Relaxed point defects in TaLiAu2O4 (C2/c)

Each is one defect in a periodic cell, named by the atoms that it adds and removes. Nearby atoms may have rearranged, and its site needn't be the most stable one. Unless it was free, the lattice is the bulk crystal's, which may come from another functional.

O in place of one Li atom (Au20Li9O41Ta10, charge -3), loosely relaxed in r2SCAN:
80
Lattice="-8.0047 -3.1165 5.0228 3.4735 -3.1165 10.1834 -6.4943 9.3496 -0.0459" pbc="T T T"
Li -6.736 6.904 1.222
Au -3.678 2.415 1.341
Au -3.647 5.439 1.28
O -1.616 -0.357 1.782
O -1.849 2.472 2.153
O -6.395 0.726 3.244
O -6.402 3.633 3.248
O -6.337 7.256 3.235
Ta -1.113 -0.728 3.633
Au -10.834 6.991 3.67
Au -4.432 0.735 3.848
Li -7.553 5.674 3.754
Au -4.452 3.864 3.862
Ta -7.733 1.781 4.098
O -8.849 7.239 4.074
O -8.93 3.594 4.45
O -2.47 4.041 4.364
O -2.445 0.708 4.492
O -8.096 0.254 5.39
O -0.603 -0.562 5.637
O -13.456 5.109 5.574
O -7.078 2.613 5.812
O -7.111 5.467 5.778
O -6.647 -1.658 5.916
Li -1.872 -2.284 6.205
Ta -8.469 -1.493 6.171
Ta -8.364 4.118 6.275
Au -11.555 5.342 6.263
Au -5.114 5.519 6.321
Au -4.876 -0.997 6.372
Ta -1.818 0.982 6.377
Au -5.149 2.338 6.356
Li -1.926 3.922 6.357
O -3.185 2.209 6.775
O -9.582 5.503 6.761
O -2.97 -0.714 6.943
O -9.707 2.604 6.93
O -3.133 5.566 6.955
O -7.963 -2.192 8.186
O -7.916 3.828 8.223
O -1.619 0.74 8.371
O -1.318 -2.218 8.54
O -7.832 0.92 8.491
Au -5.983 -2.307 8.831
Au 0.337 0.77 8.754
Ta -9.187 2.142 8.763
Au -12.369 3.922 8.793
Au -5.939 3.911 8.828
Li -9.106 5.452 8.829
Ta -2.703 -1.002 8.928
Li -9.15 -0.693 8.939
Au -5.867 0.76 8.897
Li -2.759 2.288 8.926
Au 0.69 -2.295 8.95
Ta -2.583 5.236 8.975
O -3.971 -2.322 9.347
O -3.967 3.994 9.321
O -10.39 3.791 9.43
O 2.685 -2.358 9.554
O -3.932 0.605 9.558
O -8.621 2.469 10.706
O -2.143 -0.719 10.806
O -8.595 -0.796 10.915
O -2.092 -4.018 10.989
O -2.144 2.114 11.046
Au -6.658 -3.873 11.302
Au -0.112 -3.777 11.42
Au -6.572 -0.724 11.365
Au -6.652 2.382 11.376
Ta -9.874 4.013 11.351
Li -3.479 -2.359 11.495
Ta -3.48 0.834 11.571
O -4.687 -4.056 11.813
O -4.676 2.258 11.948
O -4.599 -0.727 12.016
O -9.383 0.821 13.314
O -9.363 3.718 13.284
O -5.749 -2.169 13.613
Li -4.046 -4.023 13.836
Au -7.404 0.696 13.902

O in place of one Ta atom (Au20Li10O41Ta9, charge -3), loosely relaxed in r2SCAN:
80
Lattice="-8.0047 -3.1165 5.0228 3.4735 -3.1165 10.1834 -6.4943 9.3496 -0.0459" pbc="T T T"
Au -3.444 2.313 1.18
Li -6.867 7.08 1.213
O -1.787 -0.843 1.947
O -6.343 3.738 3.162
O -6.379 0.835 3.289
O -6.345 7.038 3.257
Ta -1.093 -0.902 3.68
Ta -7.641 2.145 3.735
Au -4.349 3.809 3.739
Au -4.41 0.699 3.794
Li -7.66 5.56 3.753
Au -10.827 6.983 3.758
Au -4.367 6.959 3.775
O -8.992 0.923 4.146
O -2.379 3.964 4.215
O -8.864 7.055 4.318
O -2.455 0.625 4.419
O -8.895 3.798 4.367
O -13.473 5.422 5.572
O -7.331 -0.635 5.701
O -7.152 2.443 5.661
O -0.771 -0.749 5.842
O -7.027 5.315 5.851
Li -1.942 -2.305 6.265
O -8.392 -1.497 6.287
Li -8.376 0.926 6.303
Ta -1.894 0.906 6.304
Au -5.179 2.314 6.292
Au -11.55 2.36 6.272
Ta -8.384 4.112 6.278
Au -5.021 5.41 6.279
Au -11.599 5.479 6.287
Au -5.347 -0.791 6.383
Au 1.241 -0.803 6.364
Li -1.876 3.858 6.418
O -3.21 2.196 6.759
O -9.625 5.417 6.814
O -3.026 5.487 6.822
O -9.457 -0.636 6.862
O -9.581 2.465 6.897
O -3.274 -0.663 7.002
O -7.844 3.776 8.188
O -1.457 0.664 8.267
O -7.782 0.908 8.412
O -1.379 -2.258 8.451
O -7.878 -2.568 8.631
Li -8.894 -0.88 8.746
Au 0.614 -2.414 8.819
Li -2.605 2.44 8.817
Au -5.861 3.853 8.83
Ta -2.669 -0.968 8.869
Au -5.825 0.761 8.896
Au 0.512 0.78 8.865
Ta -9.106 2.161 8.852
Li -9.116 5.464 8.864
Au -5.923 -2.399 8.957
Ta -2.659 5.35 8.991
O 2.576 -2.579 9.101
O -3.931 -2.268 9.36
O -10.37 3.771 9.406
O -3.891 3.93 9.362
O -3.871 0.651 9.533
O -8.575 2.492 10.72
O -2.074 -0.67 10.794
O -2.171 -3.988 10.927
O -8.629 -0.885 10.92
O -2.044 2.251 10.945
Au -0.197 -3.905 11.422
Li -3.392 -2.401 11.404
Au -6.635 -0.754 11.405
Ta -3.303 0.957 11.421
Au -6.615 2.367 11.387
Ta -9.962 4.047 11.385
O -4.741 -3.984 11.832
O -4.636 2.199 11.862
O -4.631 -0.659 12.004
O -9.337 3.781 13.25
O -9.393 0.846 13.326
Au -7.434 0.775 13.893
Li -4.431 -4.004 14.015

O in place of one Ta atom (Au20Li10O41Ta9, charge -5), loosely relaxed in r2SCAN:
80
Lattice="-8.0047 -3.1165 5.0228 3.4735 -3.1165 10.1834 -6.4943 9.3496 -0.0459" pbc="T T T"
Au -3.715 5.54 1.216
Li -6.857 6.977 1.266
Au -3.564 2.653 1.403
O -1.853 -0.828 1.975
O -6.278 0.79 2.894
O -6.368 3.603 3.212
O -6.411 7.025 3.277
Au -4.343 0.776 3.577
Ta -1.089 -0.869 3.673
Au -10.846 6.999 3.74
Li -7.787 5.562 3.805
Au -4.427 6.888 3.752
Au -4.446 3.829 3.942
Ta -7.4 1.859 4.044
O -8.999 0.909 4.189
O -8.909 7.136 4.321
O -2.427 0.725 4.409
O -8.844 3.738 4.412
O -2.543 3.932 4.635
O -8.192 -2.221 5.095
O -6.872 0.256 5.293
O -13.415 5.09 5.732
O -0.754 -0.682 5.794
O -6.964 2.759 5.753
Li -8.592 -0.269 5.868
O -7.108 5.493 5.894
Au 1.262 -0.808 6.246
Au -5.149 -0.374 6.179
Li -1.939 -2.29 6.267
Ta -1.954 0.945 6.309
Ta -8.385 4.137 6.301
Au -11.545 5.451 6.339
Au -5.101 5.511 6.381
Au -5.067 2.519 6.49
O -9.754 2.667 6.804
O -9.582 5.538 6.846
O -3.217 -0.636 7.01
O -3.117 2.277 7.001
O -3.107 5.506 6.98
O -9.789 0.07 7.282
O -7.927 3.654 8.178
O -1.428 0.64 8.285
O -7.895 -2.509 8.416
O -1.393 -2.305 8.494
O -7.786 0.808 8.526
Ta -9.354 1.797 8.551
Li -8.937 -0.944 8.712
Au -5.937 -2.346 8.834
Li -9.084 5.409 8.814
Au 0.589 -2.258 8.87
O 2.608 -2.157 8.924
Ta -2.627 -0.955 8.926
Au 0.534 0.799 8.871
Li -2.487 2.42 8.94
Au -5.981 3.921 8.876
Au -5.851 0.753 8.956
O -3.964 -2.218 9.324
O -10.437 3.553 9.3
O -4.015 4.232 9.424
O -3.909 0.61 9.567
O -8.692 2.333 10.609
O -2.175 -4.116 10.819
O -2.073 -0.664 10.787
O -8.578 -0.958 11.01
O -2.23 2.146 11.041
Ta -9.93 3.857 11.217
Li -3.567 -2.511 11.336
Au -6.762 2.279 11.343
Au -0.233 -3.937 11.38
O -4.73 -4.129 11.526
Au -6.586 -0.83 11.486
Li -9.897 0.824 11.514
Ta -3.517 0.821 11.533
O -4.775 2.158 11.947
O -4.626 -0.786 12.117
O -9.325 3.753 13.191
O -9.375 0.954 13.473
Li -3.641 -4.022 13.993
Au -7.372 0.779 13.963
Ta -10.603 2.333 14.17

O in place of one Au atom (Au19Li10O41Ta10, charge +1), loosely relaxed in r2SCAN:
80
Lattice="-8.0047 -3.1165 5.0228 3.4735 -3.1165 10.1834 -6.4943 9.3496 -0.0459" pbc="T T T"
Au -3.678 2.33 1.232
Li -6.922 6.982 1.222
O -1.692 2.278 1.706
O -1.639 -0.688 1.862
O -6.4 3.746 3.135
O -6.37 0.843 3.308
O -6.329 7.056 3.266
Li -7.681 5.509 3.729
Au -10.883 7.042 3.721
Ta -1.029 -0.926 3.788
Au -4.394 0.751 3.795
Ta -7.657 2.139 3.762
Au -4.426 3.837 3.775
Au -4.365 6.969 3.783
O -8.944 0.849 4.207
O -8.904 7.171 4.171
O -2.442 3.942 4.269
O -2.426 0.694 4.403
O -8.898 3.769 4.389
O -0.664 -0.645 5.739
O -7.141 2.45 5.68
O -13.58 5.611 5.665
O -7.081 5.398 5.827
O -7.117 -0.817 5.861
Au -11.601 5.505 6.243
Li -1.916 -2.337 6.259
Li -8.426 0.749 6.29
Ta -1.984 0.983 6.286
Au -11.625 2.345 6.291
Au -5.172 2.379 6.339
Ta -8.321 4.076 6.307
Au -5.101 5.49 6.317
Ta -8.37 -2.135 6.375
Au -5.152 -0.698 6.359
Li -1.892 3.898 6.375
O -9.645 5.366 6.682
O -3.193 2.314 6.846
O -9.648 2.462 6.908
O -3.163 -0.624 6.952
O -3.137 5.584 6.976
O -7.972 -2.436 8.231
O -7.9 3.79 8.231
O -1.416 0.651 8.255
O -5.165 -2.587 8.407
O -1.328 -2.291 8.404
O -7.856 0.885 8.417
Ta -2.545 -0.926 8.841
Li -9.087 -0.778 8.837
Ta -9.194 2.14 8.827
Li -9.075 5.43 8.806
Au 0.646 -2.37 8.913
Au -5.89 0.717 8.885
Au 0.558 0.736 8.894
Li -2.661 2.388 8.885
Au -5.915 3.877 8.857
Ta -2.663 5.311 8.904
O -3.921 -2.309 9.012
O -10.401 3.771 9.444
O -3.928 3.993 9.353
O -3.926 0.597 9.488
O 2.611 -2.444 9.554
O -2.21 -0.744 10.802
O -8.665 2.457 10.754
O -2.12 -3.949 10.948
O -8.63 -0.88 10.959
O -2.124 2.202 10.958
Au -6.685 -3.846 11.326
Au -0.131 -3.876 11.433
Au -6.672 -0.74 11.446
Ta -3.438 0.936 11.403
Au -6.696 2.357 11.37
Ta -9.89 4.096 11.366
Li -3.417 -2.368 11.475
O -4.711 -3.971 11.807
O -4.719 2.231 11.852
O -4.693 -0.687 12.026
O -9.396 3.807 13.289
O -9.351 0.896 13.508
Li -4.168 -3.899 13.992
Au -7.397 0.794 13.999

O in place of one Au atom (Au19Li10O41Ta10, charge -1), loosely relaxed in r2SCAN:
80
Lattice="-8.0047 -3.1165 5.0228 3.4735 -3.1165 10.1834 -6.4943 9.3496 -0.0459" pbc="T T T"
Au -3.638 2.355 1.243
Li -6.909 6.992 1.213
O -1.656 2.266 1.705
O -1.643 -0.694 1.863
O -6.397 3.769 3.135
O -6.366 0.849 3.286
O -6.335 7.059 3.261
Li -7.671 5.497 3.728
Au -10.889 7.01 3.727
Ta -1.046 -0.935 3.787
Au -4.389 0.738 3.78
Ta -7.64 2.148 3.751
Au -4.421 3.857 3.772
O -8.925 0.854 4.206
O -8.903 7.146 4.183
O -2.432 3.959 4.257
O -2.421 0.671 4.409
O -8.883 3.778 4.36
O -13.641 5.577 5.638
O -0.661 -0.658 5.732
O -7.151 2.442 5.675
O -7.094 -0.845 5.841
O -7.103 5.374 5.814
Li -1.927 -2.34 6.283
Li -8.393 0.741 6.278
Ta -1.971 0.965 6.301
Au -11.625 2.364 6.268
Au -5.18 2.357 6.328
Ta -8.385 4.085 6.284
Au -11.674 5.505 6.291
Au -5.119 5.489 6.296
Ta -8.341 -2.157 6.367
Au -5.12 -0.781 6.375
Li -1.882 3.884 6.362
O -9.675 5.37 6.728
O -3.194 2.295 6.827
O -9.642 2.449 6.894
O -3.145 5.584 6.941
O -3.135 -0.657 6.972
O -7.967 -2.454 8.227
O -7.905 3.778 8.205
O -1.408 0.668 8.255
O -1.337 -2.328 8.389
O -7.856 0.865 8.388
Li -9.099 -0.791 8.83
Ta -9.162 2.14 8.817
Au -12.36 3.891 8.789
Au -5.927 3.859 8.839
Li -9.141 5.455 8.778
Au 0.648 -2.373 8.889
Ta -2.526 -0.95 8.877
Au -5.872 0.693 8.866
Au 0.571 0.751 8.88
Li -2.653 2.377 8.878
Ta -2.686 5.297 8.874
O -5.308 -2.377 8.971
O -3.913 -2.19 9.204
O -3.942 3.971 9.331
O -10.384 3.784 9.427
O 2.611 -2.438 9.541
O -3.894 0.629 9.483
O -8.663 2.451 10.742
O -2.155 -0.687 10.831
O -2.122 -3.954 10.933
O -8.641 -0.887 10.93
O -2.133 2.234 10.944
Au -6.677 -3.842 11.326
Au -0.132 -3.885 11.416
Li -3.419 -2.338 11.433
Au -6.647 -0.778 11.371
Ta -3.435 0.952 11.39
Au -6.69 2.349 11.373
Ta -9.895 4.1 11.353
O -4.696 -3.964 11.825
O -4.707 2.251 11.865
O -4.661 -0.682 12.009
O -9.402 3.792 13.273
O -9.381 0.896 13.465
Au -7.393 0.765 13.924
Li -4.174 -3.899 13.98

O in place of one Au atom (Au19Li10O41Ta10, charge -3), loosely relaxed in r2SCAN:
80
Lattice="-8.0047 -3.1165 5.0228 3.4735 -3.1165 10.1834 -6.4943 9.3496 -0.0459" pbc="T T T"
Au -3.661 2.413 1.126
Li -7.007 7.012 1.163
O -1.691 2.417 1.502
O -1.551 -0.644 1.853
O -6.54 6.815 3.027
O -6.34 3.752 3.103
O -6.311 0.882 3.306
Li -7.878 5.63 3.633
Ta -0.685 -0.861 3.739
Au -4.345 3.695 3.745
Au -10.731 7.057 3.739
Au -4.311 0.732 3.784
Ta -7.58 2.192 3.759
Li -1.173 2.378 3.771
Au -4.506 6.412 3.752
O -8.915 0.95 4.172
O -2.363 3.912 4.239
O -8.75 7.26 4.223
O -8.858 3.863 4.339
O -2.351 0.678 4.415
O -13.671 5.689 5.601
O -7.093 -0.785 5.741
O -7.146 2.515 5.684
O -0.621 -0.635 5.776
O -7.106 5.409 5.921
Li -1.903 -2.218 6.179
Ta -8.398 -2.078 6.238
Au -11.606 2.402 6.2
Au -5.144 -0.803 6.312
Li -8.381 0.824 6.256
Ta -1.86 0.951 6.299
Au -5.165 2.38 6.317
Ta -8.464 4.18 6.285
Au -5.104 5.5 6.373
O -9.766 5.424 6.706
O -3.175 2.245 6.773
O -3.176 -0.672 6.935
O -9.639 2.5 6.887
O -3.109 5.591 6.964
Au -11.655 5.68 7.597
O -8.121 -2.14 8.099
O -1.411 0.68 8.244
O -7.917 3.833 8.212
O -7.823 0.94 8.339
O -1.344 -2.228 8.39
Ta -2.726 -1.012 8.844
Au -5.869 0.715 8.831
Ta -9.158 2.18 8.819
Li -2.631 2.371 8.813
Au -5.907 3.9 8.818
Au 0.628 -2.318 8.852
Au 0.567 0.817 8.85
Ta -2.564 5.318 8.946
Li -8.944 5.538 8.946
O -6.701 -3.766 9.014
O -3.909 4.015 9.295
O 2.595 -2.402 9.421
O -3.805 -2.321 9.448
O -3.913 0.628 9.467
O -10.362 3.703 9.508
O -2.168 -0.65 10.787
O -2.109 2.268 10.838
O -8.627 2.396 10.75
O -8.592 -0.838 10.904
O -2.033 -4.048 10.972
Au -6.68 2.313 11.329
Au -0.045 -3.888 11.447
Li -3.448 -2.337 11.373
Au -6.606 -0.763 11.372
Li -9.858 0.762 11.397
Ta -3.337 0.962 11.38
Ta -9.884 4.065 11.372
Au -6.614 -3.845 11.491
O -4.721 2.169 11.735
O -4.597 -3.949 11.947
O -4.645 -0.66 12.021
O -9.277 3.735 13.276
O -9.347 0.847 13.423
Li -4.135 -3.838 13.917
Au -7.377 0.812 13.936

O in place of one Au atom (Au19Li10O41Ta10, charge -2, atomic moments summing to 0.9 μB), loosely relaxed in r2SCAN:
80
Lattice="-8.0047 -3.1165 5.0228 3.4735 -3.1165 10.1834 -6.4943 9.3496 -0.0459" pbc="T T T"
Au -3.653 2.408 1.147
Li -7.001 6.987 1.173
O -1.687 2.367 1.561
O -1.562 -0.671 1.879
O -6.329 3.747 3.101
O -6.52 6.748 3.137
O -6.31 0.876 3.308
Li -7.956 5.582 3.595
Ta -0.749 -0.889 3.739
Li -1.192 2.364 3.748
Au -4.36 3.784 3.729
Au -10.775 7.07 3.729
Au -4.315 0.758 3.783
Ta -7.584 2.179 3.754
Au -4.556 6.52 3.82
O -8.914 0.936 4.191
O -2.39 3.942 4.189
O -8.781 7.263 4.174
O -8.846 3.859 4.327
O -2.356 0.677 4.407
O -13.681 5.659 5.634
O -0.596 -0.629 5.735
O -7.138 2.51 5.677
O -7.084 -0.796 5.774
O -7.072 5.395 5.935
Li -1.908 -2.246 6.186
Au -11.603 2.429 6.221
Ta -8.369 -2.094 6.271
Au -5.125 -0.783 6.311
Li -8.398 0.806 6.25
Ta -1.865 0.97 6.294
Au -5.161 2.388 6.308
Ta -8.432 4.168 6.27
Au -5.098 5.486 6.418
O -9.693 5.481 6.611
O -3.171 2.263 6.759
O -3.152 -0.663 6.921
O -9.64 2.524 6.892
O -3.117 5.582 6.993
Au -11.564 5.689 7.43
O -8.088 -2.192 8.154
O -1.397 0.697 8.23
O -7.938 3.841 8.229
O -7.829 0.917 8.333
O -1.325 -2.21 8.394
O -6.619 -3.845 8.815
Ta -2.716 -1 8.839
Au -5.866 0.722 8.827
Ta -9.131 2.18 8.819
Li -2.612 2.371 8.82
Au -5.919 3.898 8.838
Au 0.638 -2.305 8.885
Ta -2.572 5.308 8.969
Li -8.886 5.576 8.96
O -3.917 4.007 9.307
O -3.797 -2.318 9.428
O 2.6 -2.401 9.464
O -3.905 0.641 9.462
O -10.467 3.655 9.519
O -8.644 2.411 10.745
O -2.152 -0.634 10.775
O -8.591 -0.828 10.894
O -2.105 2.276 10.881
O -2.06 -4.067 10.97
Au -6.685 2.324 11.33
Li -3.458 -2.346 11.357
Au -6.607 -0.748 11.372
Li -9.85 0.773 11.414
Ta -3.342 0.959 11.375
Ta -9.922 4.061 11.373
Au -0.065 -3.897 11.45
Au -6.63 -3.83 11.482
O -4.718 2.184 11.749
O -4.629 -3.945 11.937
O -4.642 -0.656 12.02
O -9.313 3.746 13.281
O -9.345 0.85 13.444
Li -4.139 -3.857 13.931
Au -7.435 -2.289 13.886
Au -7.371 0.815 13.939

Li in place of one O atom (Au20Li11O39Ta10, charge +1), loosely relaxed in r2SCAN:
80
Lattice="-8.0047 -3.1165 5.0228 3.4735 -3.1165 10.1834 -6.4943 9.3496 -0.0459" pbc="T T T"
Au -3.618 2.304 1.163
Li -6.793 6.96 1.222
O -1.6 2.174 1.724
O -1.49 -0.605 1.971
O -6.373 3.764 3.155
O -6.322 0.819 3.307
O -6.341 6.973 3.297
Li -2.369 2.256 3.445
Li -7.62 5.387 3.733
Au -10.886 6.948 3.721
Au -4.358 0.641 3.82
Ta -7.6 2.117 3.762
Au -4.423 3.915 3.789
Ta -1.102 -1.073 3.856
O -8.898 0.834 4.206
O -2.417 3.973 4.246
O -8.894 7.023 4.226
O -2.335 0.608 4.413
O -8.855 3.752 4.361
O -13.603 5.534 5.56
O -7.109 2.44 5.678
O -7.072 -0.813 5.778
O -0.627 -0.708 5.758
O -7.072 5.372 5.835
Ta -8.264 -2.184 6.224
Au -11.639 5.439 6.213
Au -5.112 -0.771 6.348
Li -8.349 0.756 6.291
Au -11.579 2.331 6.257
Au -5.133 2.356 6.286
Ta -8.351 4.077 6.28
Au -5.095 5.484 6.316
Li -1.851 -2.383 6.4
Ta -1.854 0.924 6.396
O -9.669 5.341 6.712
O -3.154 2.223 6.757
O -3.132 -0.684 6.939
O -9.605 2.428 6.878
O -3.111 5.556 6.899
O -7.891 3.8 8.209
O -1.365 0.646 8.266
Au -6.64 -2.585 8.449
O -1.368 -2.286 8.413
O -7.775 0.975 8.378
Au -5.785 0.837 8.839
Ta -9.159 2.196 8.803
Au -12.347 3.852 8.793
Au -5.913 3.89 8.84
Ta -2.664 5.224 8.801
Li -9.189 5.479 8.783
Au 0.62 -2.378 8.884
Ta -2.74 -1.06 8.878
Au 0.603 0.713 8.885
Li -2.601 2.311 8.893
Li -7.932 -0.651 9.249
O -3.972 -2.325 9.296
O -3.924 3.933 9.314
O -10.361 3.791 9.422
O 2.62 -2.471 9.522
O -3.851 0.645 9.476
O -8.62 2.453 10.726
O -2.145 -0.704 10.785
O -2.08 2.241 10.946
O -2.028 -3.979 10.975
O -8.564 -0.866 10.978
Au -6.626 -3.87 11.321
Li -9.856 0.739 11.34
Li -3.43 -2.359 11.368
Ta -3.35 0.933 11.403
Au -6.643 2.356 11.36
Ta -9.813 4.093 11.357
Au -0.03 -3.858 11.474
Au -6.578 -0.785 11.478
O -4.656 -3.998 11.806
O -4.665 2.207 11.826
O -4.601 -0.7 12.018
O -9.391 3.766 13.276
O -9.34 0.852 13.424
Li -4.163 -3.884 13.894
Au -7.357 0.739 13.922

Li in place of one O atom (Au20Li11O39Ta10, charge +3), loosely relaxed in r2SCAN:
80
Lattice="-8.0047 -3.1165 5.0228 3.4735 -3.1165 10.1834 -6.4943 9.3496 -0.0459" pbc="T T T"
Au -3.636 2.353 1.124
Li -6.849 6.996 1.239
O -1.666 2.245 1.63
O -1.626 -0.628 1.888
O -6.315 3.803 3.155
O -6.336 0.786 3.27
O -6.397 7.08 3.275
Li -2.401 2.244 3.382
Ta -7.501 2.182 3.732
Li -7.688 5.471 3.693
Ta -1.182 -0.984 3.805
Au -4.409 0.638 3.839
Au -4.323 3.973 3.799
Au -10.868 6.952 3.759
Au -4.454 7.043 3.796
O -8.874 0.938 4.138
O -2.201 3.922 4.209
O -8.907 7.047 4.259
O -2.421 0.647 4.426
O -8.838 3.808 4.361
O -13.598 5.594 5.62
O -0.621 -0.626 5.696
O -7.079 2.468 5.666
O -7.036 5.388 5.91
O -7.107 -0.777 5.96
Li -8.586 0.741 6.061
Ta -8.319 4.087 6.243
Ta -8.321 -2.171 6.279
Au -11.543 2.349 6.302
Au -5.115 2.376 6.29
Au -11.628 5.465 6.256
Li -1.842 -2.334 6.388
Ta -1.835 0.987 6.356
Au -5.054 5.489 6.354
Au -5.15 -0.629 6.467
O -3.133 2.284 6.733
O -9.661 5.296 6.767
O -9.532 2.354 6.866
O -3.065 5.59 6.92
O -3.141 -0.587 6.957
O -7.862 -2.447 8.227
O -1.332 0.7 8.243
O -7.9 3.658 8.223
O -1.324 -2.187 8.413
Au -5.861 -2.357 8.811
Au -5.996 0.924 8.796
Ta -9.463 2.491 8.821
Au -5.918 3.801 8.818
Au 0.654 -2.357 8.875
Ta -2.64 -0.896 8.88
Li -2.549 2.349 8.914
Ta -2.679 5.251 8.852
Li -9.019 5.629 8.865
Li -7.964 -0.777 9.152
O -3.904 -2.222 9.306
O -3.939 3.952 9.31
O 2.637 -2.442 9.519
O -3.744 0.734 9.481
O -10.503 3.918 9.478
O -8.643 2.537 10.631
O -2.128 -0.667 10.811
O -2.081 -3.919 10.904
O -8.527 -0.824 10.939
O -2.05 2.315 11.016
Au -6.665 2.357 11.244
Au -6.647 -3.844 11.349
Li -9.799 0.775 11.32
Au -0.113 -3.856 11.426
Li -3.397 -2.309 11.362
Au -6.542 -0.675 11.407
Ta -3.351 1.002 11.375
Ta -9.784 4.142 11.494
O -4.706 2.246 11.799
O -4.672 -4.001 11.851
O -4.58 -0.624 12.009
O -9.366 3.814 13.346
O -9.32 0.91 13.47
Li -4.293 -3.815 13.889
Au -7.367 -2.307 13.853
Au -7.343 0.788 13.937

Li in place of one O atom (Au20Li11O39Ta10, charge -1), loosely relaxed in r2SCAN:
80
Lattice="-8.0047 -3.1165 5.0228 3.4735 -3.1165 10.1834 -6.4943 9.3496 -0.0459" pbc="T T T"
Au -3.59 5.334 1.227
Li -6.798 6.936 1.227
Au -3.541 2.331 1.294
O -1.366 -0.583 1.967
O -6.441 3.752 3.116
O -6.415 0.834 3.246
O -6.348 6.936 3.315
Li -2.321 2.245 3.47
Au -4.388 0.712 3.696
Ta -7.67 2.118 3.744
Au -4.443 3.861 3.709
Li -7.653 5.384 3.693
Au -10.873 6.968 3.686
Ta -1.111 -1.076 3.83
Au -4.357 6.905 3.781
O -8.928 0.819 4.246
O -8.887 7 4.194
O -2.435 3.98 4.288
O -2.351 0.54 4.415
O -8.913 3.758 4.388
O -6.998 -0.804 5.554
O -13.514 5.401 5.555
O -0.61 -0.719 5.745
O -7.122 2.448 5.666
O -7.073 5.374 5.826
Au -5.089 -0.767 6.234
Au -5.134 2.362 6.23
Au -11.574 5.358 6.178
Li -1.869 3.855 6.304
Ta -8.34 4.071 6.29
Au -5.108 5.488 6.331
Li -1.807 -2.375 6.413
Ta -7.979 -2.208 6.356
Li -8.245 0.69 6.368
Ta -1.865 0.905 6.359
O -3.161 2.22 6.708
O -9.631 5.365 6.716
O -3.144 -0.686 6.895
O -9.605 2.44 6.889
O -3.138 5.577 6.917
O -8.885 -1.025 7.391
O -1.406 0.645 8.241
O -7.917 3.857 8.232
O -1.37 -2.232 8.427
O -7.756 1.111 8.441
Au -6.353 -2.653 8.503
Au -5.799 0.924 8.812
Ta -9.225 2.217 8.811
Ta -2.728 5.243 8.827
Li -9.138 5.482 8.816
Ta -2.795 -1.06 8.868
Li -2.599 2.305 8.877
Au -5.944 3.953 8.862
Au 0.642 -2.296 9.022
Li -7.941 -0.694 9.022
Au 0.552 0.679 8.953
O -4.03 -2.368 9.209
O -3.957 3.926 9.342
O -3.886 0.724 9.374
O -10.382 3.808 9.439
O 2.683 -2.495 9.655
O -2.441 -0.738 10.748
O -8.616 -0.876 10.833
O -8.653 2.475 10.752
O -2.087 -3.941 10.917
O -2.124 2.193 10.932
Li -3.5 -2.359 11.343
Au -6.636 -3.887 11.358
Au -6.685 -0.776 11.432
Ta -3.416 0.902 11.354
Au -6.673 2.399 11.358
Ta -9.792 4.105 11.383
Au -0.018 -3.689 11.451
O -4.673 -4.009 11.841
O -4.707 2.231 11.812
O -4.752 -0.666 12.04
O -9.383 3.758 13.28
O -9.394 0.861 13.4
Li -4.205 -3.877 13.912
Au -7.412 0.726 13.912

Li in place of one O atom (Au20Li11O39Ta10, charge +2, atomic moments summing to 0.8 μB), loosely relaxed in r2SCAN:
80
Lattice="-8.0047 -3.1165 5.0228 3.4735 -3.1165 10.1834 -6.4943 9.3496 -0.0459" pbc="T T T"
Au -3.654 2.35 1.114
Li -6.801 7.001 1.248
O -1.679 2.241 1.613
O -1.624 -0.631 1.889
O -6.299 3.786 3.131
O -6.338 0.797 3.261
O -6.332 7.126 3.29
Li -2.406 2.224 3.357
Ta -7.506 2.191 3.733
Li -7.632 5.476 3.697
Ta -1.158 -0.974 3.801
Au -4.407 0.65 3.833
Au -4.293 3.957 3.783
Au -10.867 6.965 3.76
O -8.883 0.946 4.134
O -8.893 7.064 4.24
O -2.414 0.65 4.424
O -8.839 3.809 4.355
O -13.61 5.59 5.625
O -0.63 -0.629 5.707
O -7.078 2.496 5.658
O -7.122 -0.786 5.869
O -7.042 5.411 5.852
Li -8.575 0.757 6.075
Ta -8.325 4.115 6.242
Ta -8.324 -2.165 6.269
Au -11.519 2.329 6.289
Au -5.12 2.392 6.304
Au -11.635 5.476 6.255
Au -5.058 5.495 6.318
Li -1.832 -2.316 6.372
Au -5.169 -0.642 6.428
Ta -1.859 0.974 6.37
O -9.663 5.335 6.74
O -3.14 2.291 6.753
O -3.162 -0.598 6.944
O -9.494 2.381 6.905
O -3.079 5.575 6.925
O -7.878 -2.417 8.219
O -7.868 3.821 8.219
O -1.367 0.689 8.259
O -1.359 -2.17 8.409
Au -5.879 -2.362 8.816
Au -6.325 1.055 8.791
Au -12.375 3.888 8.805
Au -5.89 3.902 8.835
Li -9.051 5.591 8.83
Au 0.625 -2.349 8.864
Ta -2.712 -0.906 8.872
Li -2.591 2.344 8.899
Ta -9.199 2.373 8.858
Ta -2.682 5.253 8.852
Li -8.051 -0.755 9.183
O -10.133 0.768 9.208
O -3.92 -2.277 9.325
O -3.911 3.935 9.342
O 2.613 -2.457 9.515
O -3.842 0.701 9.481
O -10.395 3.758 9.451
O -2.143 -0.674 10.785
O -8.601 2.522 10.754
O -2.087 -3.931 10.911
O -8.538 -0.851 10.986
O -2.034 2.268 10.983
Au -6.656 -3.853 11.348
Ta -3.373 0.994 11.35
Au -6.622 2.383 11.35
Au -0.114 -3.854 11.427
Li -3.384 -2.323 11.366
Au -6.549 -0.693 11.424
Li -9.792 0.76 11.354
Ta -9.794 4.124 11.471
O -4.683 -4.016 11.831
O -4.653 2.286 11.86
O -4.586 -0.62 12.01
O -9.373 3.817 13.337
O -9.322 0.916 13.473
Li -4.263 -3.825 13.905
Au -7.388 -2.316 13.863
Au -7.345 0.786 13.943
